Relaxed crystal structures

CsNaSn2O3 (R32), relaxed in r2SCAN+rVV10:
{"group": "R32", "cell": {"a": 5.792, "c": 16.214}, "sites": [["Na", "3a", 0, 0, 0], ["Cs", "3b", 0, 0, 0.5], ["Sn", "6c", 0, 0, 0.2699], ["O", "9d", 0.3923, 0, 0]]}

RbLiSn2O3 (R-3c), relaxed in r2SCAN+rVV10:
{"group": "R-3c", "cell": {"a": 5.469, "c": 31.267}, "sites": [["Li", "6a", 0, 0, 0.25], ["Rb", "6b", 0, 0, 0], ["Sn", "12c", 0, 0, 0.3834], ["O", "18e", 0.3494, 0, 0.25]]}

CsLiSn2O3 (R-3c), relaxed in r2SCAN+rVV10:
{"group": "R-3c", "cell": {"a": 5.479, "c": 35.19}, "sites": [["Li", "6a", 0, 0, 0.25], ["Cs", "6b", 0, 0, 0], ["Sn", "12c", 0, 0, 0.3878], ["O", "18e", 0.3459, 0, 0.25]]}

K2Sn2O3 (R-3m), relaxed in r2SCAN:
{"group": "R-3m", "cell": {"a": 6.019, "c": 32.191}, "sites": [["K", "6c", 0, 0, 0.0737], ["K", "6c", 0, 0, 0.3333], ["Sn", "6c", 0, 0, 0.4356], ["Sn", "6c", 0, 0, 0.2308], ["O", "18h", 0.5007, 0.4993, 0.0659]]}

Cs2Sn2O3 (P21), relaxed in r2SCAN:
{"group": "P2_1", "cell": {"a": 7.706, "b": 6.099, "c": 8.204, "beta": 106.87}, "sites": [["Cs", "2a", 0.094, 0, 0.3517], ["Cs", "2a", 0.29, 0.0096, 0.856], ["Sn", "2a", 0.1804, 0.4969, 0.0984], ["Sn", "2a", 0.3732, 0.5068, 0.5547], ["O", "2a", 0.0081, 0.7538, 0.0014], ["O", "2a", 0.1479, 0.498, 0.3392], ["O", "2a", 0.4582, 0.1881, 0.545]]}

Cs2Sn2O3 (P21), relaxed in r2SCAN+rVV10:
{"group": "P2_1", "cell": {"a": 7.645, "b": 6.067, "c": 7.954, "beta": 107.76}, "sites": [["Cs", "2a", 0.0895, 0, 0.3601], ["Cs", "2a", 0.2956, 0.0095, 0.8689], ["Sn", "2a", 0.183, 0.4957, 0.1053], ["Sn", "2a", 0.3817, 0.5083, 0.5677], ["O", "2a", 0.0112, 0.7551, 0.0016], ["O", "2a", 0.1448, 0.4993, 0.3513], ["O", "2a", 0.4619, 0.1879, 0.5503]]}
